Relaxed structures from a DFT study of the coincidence interface of Ir(111) with Ta-terminated WC-type TaN(0001)

They can include metastable forms and reference structures, such as a clean host or a free molecule. Learned potentials proposed many of the starting structures, and made any amorphous part.

A periodic cell (Ir97N39Ta52), relaxed in r2SCAN with the first 42 atoms held:
188
Lattice="10.8748 0 0 -5.4374 9.4178 0 -5.4374 3.1393 24.319" pbc="T T T"
Ir 5.793 0.177 1.146
Ir 8.562 0.387 1.122
Ir 4.374 2.458 1.122
Ir 7.066 2.632 1.066
Ir -1.046 2.756 1.146
Ir -2.613 5.05 1.122
Ir 0.314 4.998 1.15
Ir 2.955 5.019 1.15
Ir 5.577 4.962 1.146
Ir 1.617 7.296 1.15
Ir 1.743 2.632 1.201
Ir -1.147 7.241 1.201
Ir 4.29 7.439 1.201
Ir 0.358 0.348 1.337
Ir -3.914 7.382 1.337
Ir -2.432 9.583 1.337
N 1.629 5.771 21.744
N 0.795 2.905 21.761
N 3.692 3.577 21.766
N -4.267 4.31 21.805
N -1.303 5.081 21.766
N -6.347 6.482 21.761
N -3.405 7.219 21.797
N -0.437 7.926 21.761
N 2.497 8.655 21.766
N -5.475 9.406 21.797
N -2.546 10.105 21.797
N 0.405 10.814 21.805
N -7.564 11.607 21.805
Ta 0.355 4.648 23.222
Ta 3.238 5.229 23.222
Ta -4.751 5.972 23.249
Ta -1.693 6.804 23.249
Ta 1.294 7.435 23.222
Ta -6.691 8.131 23.249
Ta -3.809 8.91 23.233
Ta -0.793 9.563 23.249
Ta -5.882 11.196 23.249
Ta -3.043 11.796 23.249
Ta 5.283 3.018 23.252
Ta -2.583 3.983 23.252
Ta -8.689 10.312 23.252
Ir 5.743 1.785 3.43
Ir 8.442 1.843 3.432
Ir 4.36 4.13 3.432
Ir -1.109 4.183 3.432
Ir 1.659 4.17 3.419
Ir 7.046 4.151 3.432
Ir 0.264 6.5 3.419
Ir 2.989 6.539 3.425
Ir 1.665 8.888 3.436
Ir 3.036 1.774 3.469
Ir 0.295 1.869 3.472
Ir -2.498 6.506 3.464
Ir 5.665 6.504 3.47
Ir -1.046 8.832 3.467
Ir -3.801 8.876 3.537
Ir 4.374 8.928 3.47
Ir 7.096 0.996 5.641
Ir 5.712 3.348 5.64
Ir -2.434 3.373 5.646
Ir 0.287 3.388 5.643
Ir -1.076 5.713 5.644
Ir 1.642 5.71 5.632
Ir 0.3 8.047 5.65
Ir -1.068 1.027 5.658
Ir 1.645 1.017 5.685
Ir 4.378 0.985 5.654
Ir 3 3.358 5.654
Ir -3.815 5.705 5.662
Ir 4.341 5.702 5.651
Ir -5.164 8.064 5.689
Ir -2.43 8.054 5.68
Ir 3.008 8.061 5.656
Ir 7.099 2.548 7.83
Ir 4.354 2.567 7.845
Ir 0.286 9.596 7.844
Ir 3.007 9.589 7.85
Ir -1.064 2.554 7.861
Ir 1.638 2.573 7.876
Ir -2.415 4.908 7.865
Ir 0.292 4.909 7.883
Ir 3.003 4.91 7.884
Ir 5.74 4.906 7.863
Ir 1.649 7.24 7.878
Ir 4.365 7.239 7.885
Ir -3.782 7.258 7.882
Ir -1.065 7.252 7.876
Ir -5.155 9.616 7.878
Ir -2.438 9.627 7.865
Ir -2.407 1.703 10.019
Ir 5.717 1.744 9.953
Ir 0.298 1.728 10.091
Ir 2.998 1.77 10.078
Ir -3.754 4.093 10.058
Ir -1.044 4.072 10.089
Ir 1.663 4.115 10.113
Ir 4.396 4.133 10.059
Ir -2.426 6.448 10.104
Ir 0.27 6.445 10.109
Ir -5.116 6.456 10.089
Ir 3.018 6.461 10.125
Ir -6.499 8.779 10.072
Ir -3.79 8.818 10.082
Ir -1.102 8.814 10.052
Ir 1.627 8.774 10.062
Ir 1.655 10.333 12.124
Ir 5.776 3.273 12.159
Ir -1.081 10.387 12.187
Ir -2.371 3.183 12.27
Ir -5.111 7.981 12.345
Ir 0.212 7.994 12.341
Ir -6.537 10.26 12.334
Ir 0.375 3.28 12.415
Ir 3.079 3.385 12.36
Ir -1.035 5.534 12.418
Ir -3.692 5.564 12.42
Ir 4.478 5.655 12.416
Ir -2.448 8.048 12.389
Ir -3.786 10.387 12.417
Ir 1.602 5.671 12.458
Ir 2.917 7.998 12.453
Ir 0.37 11.068 14.238
Ta 2.646 10.261 14.546
Ta 2.394 2.493 14.634
Ta 5.148 3.92 14.598
Ta -2.579 4.014 14.637
Ta 3.087 5.509 14.628
Ta -1.784 6.689 14.636
Ta 1.217 7.517 14.644
Ta -6.581 8.198 14.645
Ta -1.255 9.284 14.58
Ta -5.749 11.242 14.623
Ta 0.323 4.675 14.676
Ta -4.657 6.331 14.658
Ta -3.905 8.958 14.651
N -2.102 2.227 16.096
N 0.807 2.975 16.149
N 3.659 3.691 16.126
N -4.258 4.431 16.124
N -0.484 7.972 16.124
N 2.483 8.737 16.106
N -5.464 9.479 16.15
N -2.575 10.158 16.114
N -1.317 5.092 16.154
N 1.566 5.853 16.166
N 4.516 6.589 16.155
N -3.402 7.271 16.176
N 0.361 10.887 16.289
Ta 2.459 2.447 17.512
Ta 5.376 3.164 17.494
Ta -2.57 3.887 17.512
Ta 0.356 4.62 17.536
Ta 3.271 5.355 17.518
Ta -4.664 6.07 17.532
Ta -1.736 6.776 17.529
Ta 1.194 7.521 17.515
Ta -6.746 8.249 17.523
Ta -3.817 8.966 17.53
Ta -0.887 9.679 17.501
Ta 2.043 10.418 17.489
Ta -5.896 11.149 17.517
N 3.71 3.628 18.943
N 1.617 5.814 18.945
N -0.47 7.975 18.947
N 2.463 8.713 18.944
N 0.373 10.876 18.942
N -7.578 11.612 18.948
N 0.789 2.91 18.951
N -4.241 4.354 18.952
N -1.322 5.081 18.954
N -6.331 6.536 18.951
N -3.404 7.254 18.963
N -5.485 9.438 18.958
N -2.558 10.153 18.954
Ta 5.386 3.123 20.377
Ta -2.569 3.863 20.384
Ta 0.366 4.588 20.371
Ta 3.293 5.301 20.365
Ta -4.662 6.026 20.385
Ta -1.728 6.756 20.382
Ta 1.213 7.483 20.364
Ta -6.737 8.212 20.379
Ta -3.811 8.93 20.388
Ta -0.875 9.646 20.376
Ta -8.821 10.383 20.377
Ta -5.902 11.115 20.382
Ta -2.973 11.821 20.375

A periodic cell (Ir97N39Ta52), relaxed in r2SCAN with the first 42 atoms held:
188
Lattice="10.8748 0 0 -5.4374 9.4178 0 -5.4374 3.1393 24.319" pbc="T T T"
Ir 5.793 0.177 1.146
Ir 8.562 0.387 1.122
Ir 4.374 2.458 1.122
Ir 7.066 2.632 1.066
Ir -1.046 2.756 1.146
Ir -2.613 5.05 1.122
Ir 0.314 4.998 1.15
Ir 2.955 5.019 1.15
Ir 5.577 4.962 1.146
Ir 1.617 7.296 1.15
Ir 1.743 2.632 1.201
Ir -1.147 7.241 1.201
Ir 4.29 7.439 1.201
Ir 0.358 0.348 1.337
Ir -3.914 7.382 1.337
Ir -2.432 9.583 1.337
N 1.629 5.771 21.744
N 0.795 2.905 21.761
N 3.692 3.577 21.766
N -4.267 4.31 21.805
N -1.303 5.081 21.766
N -6.347 6.482 21.761
N -3.405 7.219 21.797
N -0.437 7.926 21.761
N 2.497 8.655 21.766
N -5.475 9.406 21.797
N -2.546 10.105 21.797
N 0.405 10.814 21.805
N -7.564 11.607 21.805
Ta 0.355 4.648 23.222
Ta 3.238 5.229 23.222
Ta -4.751 5.972 23.249
Ta -1.693 6.804 23.249
Ta 1.294 7.435 23.222
Ta -6.691 8.131 23.249
Ta -3.809 8.91 23.233
Ta -0.793 9.563 23.249
Ta -5.882 11.196 23.249
Ta -3.043 11.796 23.249
Ta 5.283 3.018 23.252
Ta -2.583 3.983 23.252
Ta -8.689 10.312 23.252
Ir 5.74 1.853 3.426
Ir 8.44 1.905 3.426
Ir -1.11 4.243 3.43
Ir 1.659 4.224 3.424
Ir 4.354 4.193 3.432
Ir 7.04 4.215 3.425
Ir 0.268 6.563 3.425
Ir 2.985 6.6 3.422
Ir 1.665 8.953 3.432
Ir 3.036 1.827 3.464
Ir 0.294 1.924 3.466
Ir -2.498 6.567 3.468
Ir 5.657 6.568 3.469
Ir -3.802 8.933 3.536
Ir -1.043 8.897 3.47
Ir 4.369 8.987 3.465
Ir 7.091 1.099 5.637
Ir 5.707 3.45 5.63
Ir -2.441 3.471 5.632
Ir 0.286 3.479 5.648
Ir 1.642 5.812 5.635
Ir 4.335 5.801 5.65
Ir 0.305 8.152 5.649
Ir -1.075 1.125 5.652
Ir 1.645 1.112 5.681
Ir 4.378 1.087 5.66
Ir 2.999 3.458 5.65
Ir -3.817 5.803 5.657
Ir -1.074 5.812 5.651
Ir -5.17 8.16 5.683
Ir -2.427 8.156 5.686
Ir 3.003 8.164 5.652
Ir -1.077 2.681 7.85
Ir 4.351 2.705 7.848
Ir 7.069 2.697 7.824
Ir -2.411 5.045 7.847
Ir 1.638 2.701 7.869
Ir 0.3 5.044 7.882
Ir 3.004 5.048 7.889
Ir 5.721 5.041 7.853
Ir -3.789 7.386 7.866
Ir -1.048 7.401 7.871
Ir 1.648 7.392 7.891
Ir 4.355 7.381 7.881
Ir -5.16 9.742 7.861
Ir 2.996 9.734 7.856
Ir -2.432 9.756 7.867
Ir 0.29 9.758 7.856
Ir -2.474 1.891 10.007
Ir 5.693 1.958 10.043
Ir -1.041 4.246 10.049
Ir -3.751 4.299 10.027
Ir 0.296 1.896 10.053
Ir 2.988 1.918 10.058
Ir 1.68 4.269 10.103
Ir 4.379 4.297 10.097
Ir -5.127 6.632 10.089
Ir -2.399 6.635 10.052
Ir 0.293 6.618 10.104
Ir 3.007 6.633 10.111
Ir -6.521 8.96 10.064
Ir -3.782 8.96 10.052
Ir -1.078 9.012 10.069
Ir 1.608 8.981 10.092
Ir -2.364 3.429 12.206
Ir -6.57 10.589 12.165
Ir 5.812 3.586 12.255
Ir -1.005 5.755 12.327
Ir -3.667 5.851 12.298
Ir -2.38 8.217 12.325
Ir -3.8 10.535 12.286
Ir 1.562 10.587 12.267
Ir -1.089 10.66 12.321
Ir 0.37 3.462 12.385
Ir 4.363 5.929 12.427
Ir -5.133 8.154 12.362
Ir 0.24 8.178 12.382
Ir 3.109 3.559 12.488
Ir 1.686 5.85 12.48
Ir 2.909 8.255 12.453
Ir -5.46 9.921 14.3
Ta -2.904 4.279 14.536
Ta 2.255 2.308 14.617
Ta 5.23 2.968 14.629
Ta 0.383 4.879 14.617
Ta -4.835 5.939 14.622
Ta -1.574 6.812 14.617
Ta -3.477 8.631 14.623
Ta -0.731 9.572 14.605
Ta 2.306 10.259 14.631
Ta -0.914 2.616 14.657
Ta 3.219 5.134 14.676
Ta 1.328 7.472 14.666
Ta 4.112 7.853 14.684
N 0.743 2.932 16.127
N 3.655 3.515 16.112
N -4.322 4.266 16.145
N -1.339 5.094 16.096
N -0.394 7.925 16.142
N 2.52 8.598 16.147
N -2.531 10.035 16.069
N 0.401 10.788 16.085
N -2.194 2.096 16.227
N 1.639 5.759 16.167
N 4.511 6.396 16.2
N -3.4 7.174 16.154
N -5.478 9.276 16.293
Ta 2.441 2.351 17.499
Ta 5.367 3.065 17.512
Ta -2.594 3.819 17.496
Ta 0.351 4.558 17.51
Ta 3.279 5.232 17.542
Ta -4.667 5.964 17.53
Ta -1.724 6.714 17.515
Ta 1.218 7.439 17.535
Ta -6.736 8.133 17.548
Ta -3.804 8.867 17.519
Ta -0.871 9.601 17.504
Ta 2.042 10.335 17.524
Ta -5.905 11.053 17.496
N 0.78 2.856 18.937
N 3.708 3.552 18.946
N -1.323 5.032 18.939
N -0.466 7.928 18.949
N -2.553 10.095 18.945
N -4.244 4.29 18.951
N 1.617 5.749 18.951
N -6.322 6.459 18.966
N -3.399 7.189 18.959
N 2.468 8.66 18.962
N -5.482 9.381 18.96
N 0.374 10.818 18.95
N -7.583 11.561 18.953
Ta 5.387 3.089 20.385
Ta -2.567 3.835 20.38
Ta 0.362 4.559 20.362
Ta 3.293 5.266 20.373
Ta -4.659 5.994 20.386
Ta -1.728 6.729 20.376
Ta 1.214 7.452 20.371
Ta -6.734 8.179 20.387
Ta -3.81 8.899 20.383
Ta -0.875 9.617 20.378
Ta -8.82 10.354 20.388
Ta -5.902 11.086 20.374
Ta -2.976 11.788 20.371

A slab (Ir96N39Ta52), relaxed in r2SCAN with the first 42 atoms held:
187
Lattice="10.8748 0 0 -5.4374 9.4178 0 0 0 35.2222" pbc="T T F"
N 0.794 2.904 13.636
N 3.691 3.576 13.642
N -1.304 5.081 13.642
N 1.628 5.771 13.619
N 4.527 6.481 13.636
N -0.438 7.926 13.636
N 2.496 8.654 13.642
N 2.89 0.687 13.673
N 5.841 1.395 13.68
N 8.747 2.189 13.68
N 6.607 4.309 13.68
N -3.406 7.219 13.673
N 5.399 9.405 13.673
Ta 4.644 0.145 15.125
Ta 7.623 0.894 15.127
Ta -0.446 1.778 15.125
Ta 2.394 2.378 15.124
Ta 5.282 3.017 15.127
Ta 8.291 3.983 15.127
Ta 0.354 4.648 15.097
Ta 3.237 5.228 15.097
Ta 6.122 5.971 15.125
Ta -1.694 6.804 15.124
Ta 1.293 7.435 15.097
Ta 4.183 8.131 15.124
Ta -3.81 8.91 15.108
Ir 1.616 1.017 17.344
Ir 0.355 3.316 17.34
Ir 3.124 3.526 17.317
Ir -1.064 5.597 17.317
Ir 1.628 5.771 17.26
Ir 4.39 5.895 17.34
Ir 0.138 8.101 17.34
Ir 5.751 8.137 17.344
Ir -2.483 8.158 17.344
Ir 2.824 8.189 17.317
Ir 9.727 0.962 17.396
Ir 4.289 1.16 17.396
Ir 7.18 5.771 17.396
Ir 6.959 1.103 17.531
Ir 8.441 3.304 17.531
Ir 5.795 3.487 17.531
Ta 4.556 0.217 6.528
Ta 7.483 0.942 6.528
Ta -0.464 1.665 6.528
Ta 2.465 2.389 6.526
Ta 5.393 3.114 6.528
Ta 8.319 3.838 6.528
Ta 0.372 4.562 6.522
Ta 3.302 5.287 6.522
Ta 6.229 6.012 6.528
Ta -1.72 6.736 6.526
Ta 1.209 7.462 6.522
Ta 4.138 8.187 6.526
Ta -3.81 8.91 6.529
N 2.883 0.698 7.993
N 5.812 1.423 7.994
N 8.738 2.15 7.994
N 0.791 2.872 7.989
N 3.72 3.595 7.99
N 6.646 4.321 7.994
N -1.302 5.047 7.99
N 1.628 5.771 7.984
N 4.556 6.495 7.989
N -3.393 7.22 7.993
N -0.464 7.944 7.989
N 2.466 8.67 7.99
N 5.393 9.394 7.993
Ta 4.557 0.215 9.382
Ta 7.485 0.942 9.383
Ta -0.463 1.667 9.382
Ta 2.465 2.388 9.379
Ta 5.392 3.112 9.383
Ta 8.318 3.84 9.383
Ta 0.372 4.564 9.373
Ta 3.301 5.286 9.373
Ta 6.227 6.012 9.382
Ta -1.72 6.737 9.379
Ta 1.211 7.462 9.373
Ta 4.139 8.187 9.379
Ta -3.81 8.91 9.384
N 2.885 0.696 10.821
N 5.815 1.421 10.822
N 8.738 2.154 10.822
N 0.792 2.873 10.811
N 3.72 3.59 10.812
N 6.642 4.319 10.822
N -1.307 5.049 10.812
N 1.628 5.771 10.8
N 4.555 6.495 10.811
N -3.396 7.219 10.821
N -0.464 7.944 10.811
N 2.47 8.673 10.812
N 5.393 9.397 10.821
Ta 2.466 2.384 12.248
Ta 0.37 4.569 12.234
Ta 3.297 5.282 12.234
Ta -1.724 6.738 12.248
Ta 1.217 7.46 12.234
Ta 4.142 8.189 12.248
Ta 4.565 0.209 12.254
Ta 7.494 0.944 12.258
Ta -0.462 1.677 12.254
Ta 5.39 3.104 12.258
Ta 8.312 3.846 12.258
Ta 6.217 6.008 12.254
Ta -3.81 8.91 12.256
Ir 0.256 0.257 19.627
Ir 2.976 0.298 19.627
Ir 1.656 2.65 19.638
Ir 0.295 4.964 19.633
Ir 2.993 5.019 19.633
Ir -3.786 7.339 19.627
Ir -1.089 7.306 19.638
Ir 1.596 7.328 19.633
Ir 4.316 7.355 19.638
Ir 5.65 0.262 19.668
Ir 8.368 0.261 19.666
Ir -1.05 2.59 19.668
Ir 7.065 2.631 19.731
Ir 4.361 2.688 19.666
Ir -2.409 4.945 19.666
Ir 5.721 5.042 19.668
Ir -3.81 8.91 21.849
Ir 0.287 1.833 21.858
Ir 5.693 1.848 21.878
Ir 8.43 1.835 21.878
Ir 2.992 1.85 21.86
Ir -1.071 4.182 21.864
Ir 1.643 4.199 21.854
Ir 4.353 4.228 21.864
Ir 7.072 4.211 21.878
Ir -2.449 6.549 21.86
Ir 0.259 6.543 21.854
Ir 2.981 6.569 21.854
Ir 5.708 6.578 21.858
Ir -1.112 8.901 21.858
Ir 1.601 8.902 21.864
Ir 4.341 8.912 21.86
Ir 1.63 1.061 24.091
Ir 4.344 1.056 24.088
Ir 7.064 1.058 24.085
Ir 9.79 1.062 24.088
Ir 0.273 3.416 24.084
Ir 2.989 3.416 24.082
Ir 5.704 3.419 24.085
Ir 8.428 3.416 24.085
Ir -1.092 5.769 24.082
Ir 1.628 5.771 24.073
Ir 4.344 5.775 24.084
Ir 7.062 5.776 24.088
Ir -2.452 8.124 24.091
Ir 0.266 8.121 24.084
Ir 2.986 8.127 24.082
Ir 5.706 8.127 24.091
Ir 0.27 0.277 26.297
Ir 2.986 0.275 26.297
Ir 5.705 0.275 26.294
Ir 8.425 0.276 26.292
Ir -1.089 2.631 26.294
Ir 1.631 2.632 26.294
Ir 4.346 2.631 26.292
Ir 7.065 2.631 26.293
Ir -2.45 4.987 26.292
Ir 0.27 4.986 26.291
Ir 2.986 4.988 26.291
Ir 5.705 4.988 26.294
Ir -3.811 7.342 26.297
Ir -1.092 7.337 26.294
Ir 1.627 7.339 26.291
Ir 4.345 7.343 26.294
Ir 0.27 1.848 28.466
Ir 2.989 1.845 28.467
Ir 5.705 1.846 28.464
Ir 8.425 1.846 28.464
Ir -1.091 4.199 28.463
Ir 1.63 4.201 28.463
Ir 4.348 4.202 28.463
Ir 7.065 4.202 28.464
Ir -2.453 6.554 28.467
Ir 0.267 6.553 28.463
Ir 2.986 6.558 28.463
Ir 5.704 6.556 28.466
Ir -3.81 8.91 28.469
Ir -1.09 8.908 28.466
Ir 1.626 8.911 28.463
Ir 4.347 8.912 28.467

A slab (Ir96N39Ta52, net moment 4 μB), relaxed in r2SCAN with the first 42 atoms held:
187
Lattice="10.8748 0 0 -5.4374 9.4178 0 0 0 35.2222" pbc="T T F"
N 0.794 2.904 13.636
N 3.691 3.576 13.642
N -1.304 5.081 13.642
N 1.628 5.771 13.619
N 4.527 6.481 13.636
N -0.437 7.926 13.636
N 2.497 8.654 13.642
N 2.891 0.687 13.673
N 5.841 1.395 13.68
N 8.748 2.189 13.68
N 6.607 4.309 13.68
N -3.405 7.219 13.673
N 5.399 9.405 13.673
Ta 4.644 0.145 15.125
Ta 7.623 0.894 15.127
Ta -0.445 1.778 15.125
Ta 2.394 2.378 15.124
Ta 5.282 3.017 15.127
Ta 8.291 3.983 15.127
Ta 0.354 4.648 15.097
Ta 3.237 5.228 15.097
Ta 6.123 5.971 15.125
Ta -1.693 6.804 15.124
Ta 1.293 7.435 15.097
Ta 4.183 8.131 15.124
Ta -3.809 8.91 15.108
Ir 1.616 1.017 17.344
Ir 0.355 3.316 17.34
Ir 3.124 3.526 17.317
Ir -1.064 5.597 17.317
Ir 1.628 5.771 17.26
Ir 4.391 5.895 17.34
Ir 0.139 8.101 17.34
Ir 5.751 8.137 17.344
Ir -2.483 8.158 17.344
Ir 2.824 8.189 17.317
Ir 9.728 0.962 17.396
Ir 4.289 1.16 17.396
Ir 7.18 5.771 17.396
Ir 6.96 1.103 17.531
Ir 8.442 3.304 17.531
Ir 5.795 3.487 17.531
Ta 4.556 0.217 6.528
Ta 7.484 0.941 6.528
Ta -0.464 1.665 6.528
Ta 2.466 2.388 6.526
Ta 5.393 3.114 6.528
Ta 8.32 3.838 6.528
Ta 0.373 4.561 6.522
Ta 3.303 5.288 6.522
Ta 6.23 6.011 6.528
Ta -1.72 6.736 6.526
Ta 1.209 7.463 6.522
Ta 4.138 8.188 6.526
Ta -3.809 8.91 6.528
N 2.883 0.698 7.992
N 5.812 1.423 7.992
N 8.739 2.149 7.992
N 0.792 2.872 7.988
N 3.721 3.595 7.988
N 6.646 4.321 7.992
N -1.302 5.046 7.988
N 1.628 5.771 7.983
N 4.557 6.496 7.988
N -3.393 7.22 7.992
N -0.464 7.944 7.988
N 2.466 8.67 7.988
N 5.394 9.394 7.992
Ta 4.557 0.215 9.382
Ta 7.486 0.942 9.383
Ta -0.462 1.667 9.382
Ta 2.465 2.388 9.379
Ta 5.393 3.112 9.383
Ta 8.318 3.84 9.383
Ta 0.372 4.564 9.372
Ta 3.301 5.286 9.372
Ta 6.227 6.012 9.382
Ta -1.72 6.737 9.379
Ta 1.211 7.462 9.372
Ta 4.139 8.187 9.379
Ta -3.809 8.91 9.384
N 2.886 0.696 10.82
N 5.815 1.421 10.821
N 8.739 2.153 10.821
N 0.792 2.873 10.811
N 3.721 3.59 10.811
N 6.643 4.319 10.821
N -1.307 5.048 10.811
N 1.628 5.771 10.8
N 4.556 6.495 10.811
N -3.395 7.219 10.82
N -0.463 7.943 10.811
N 2.47 8.673 10.811
N 5.394 9.397 10.82
Ta 2.466 2.384 12.248
Ta 0.37 4.569 12.234
Ta 3.297 5.282 12.234
Ta -1.723 6.738 12.248
Ta 1.217 7.46 12.234
Ta 4.142 8.189 12.248
Ta 4.565 0.209 12.254
Ta 7.494 0.944 12.258
Ta -0.461 1.677 12.254
Ta 5.39 3.104 12.258
Ta 8.312 3.846 12.258
Ta 6.218 6.008 12.254
Ta -3.809 8.91 12.256
Ir 0.256 0.257 19.627
Ir 2.976 0.298 19.627
Ir 1.657 2.65 19.637
Ir 0.295 4.964 19.632
Ir 2.993 5.02 19.632
Ir -3.785 7.339 19.627
Ir -1.089 7.306 19.637
Ir 1.596 7.328 19.632
Ir 4.316 7.356 19.637
Ir 5.65 0.262 19.668
Ir 8.369 0.261 19.665
Ir -1.05 2.59 19.668
Ir 7.066 2.631 19.73
Ir 4.361 2.688 19.665
Ir -2.408 4.945 19.665
Ir 5.722 5.042 19.668
Ir -3.809 8.91 21.848
Ir 0.287 1.833 21.857
Ir 5.694 1.848 21.878
Ir 8.43 1.835 21.878
Ir 2.993 1.85 21.859
Ir -1.07 4.182 21.863
Ir 1.644 4.199 21.853
Ir 4.353 4.228 21.863
Ir 7.073 4.211 21.878
Ir -2.449 6.549 21.859
Ir 0.26 6.543 21.853
Ir 2.981 6.57 21.853
Ir 5.709 6.578 21.857
Ir -1.111 8.901 21.857
Ir 1.601 8.902 21.863
Ir 4.341 8.913 21.859
Ir 1.63 1.061 24.09
Ir 4.344 1.056 24.087
Ir 7.064 1.058 24.084
Ir 9.791 1.062 24.087
Ir 0.274 3.416 24.082
Ir 2.989 3.416 24.081
Ir 5.704 3.419 24.084
Ir 8.428 3.416 24.084
Ir -1.092 5.769 24.081
Ir 1.628 5.771 24.072
Ir 4.345 5.775 24.082
Ir 7.062 5.776 24.087
Ir -2.452 8.124 24.09
Ir 0.266 8.121 24.082
Ir 2.987 8.127 24.081
Ir 5.706 8.128 24.09
Ir 0.27 0.277 26.296
Ir 2.987 0.275 26.296
Ir 5.705 0.275 26.293
Ir 8.426 0.276 26.291
Ir -1.088 2.631 26.293
Ir 1.631 2.632 26.293
Ir 4.346 2.631 26.291
Ir 7.066 2.631 26.292
Ir -2.45 4.987 26.291
Ir 0.27 4.985 26.29
Ir 2.987 4.988 26.29
Ir 5.705 4.988 26.293
Ir -3.81 7.341 26.296
Ir -1.092 7.337 26.293
Ir 1.627 7.339 26.29
Ir 4.345 7.343 26.293
Ir 0.27 1.848 28.464
Ir 2.989 1.845 28.466
Ir 5.706 1.846 28.463
Ir 8.425 1.847 28.463
Ir -1.09 4.199 28.462
Ir 1.631 4.201 28.462
Ir 4.348 4.202 28.462
Ir 7.065 4.201 28.463
Ir -2.452 6.554 28.466
Ir 0.267 6.553 28.462
Ir 2.986 6.558 28.462
Ir 5.704 6.556 28.464
Ir -3.809 8.91 28.466
Ir -1.09 8.908 28.464
Ir 1.626 8.911 28.462
Ir 4.347 8.912 28.466
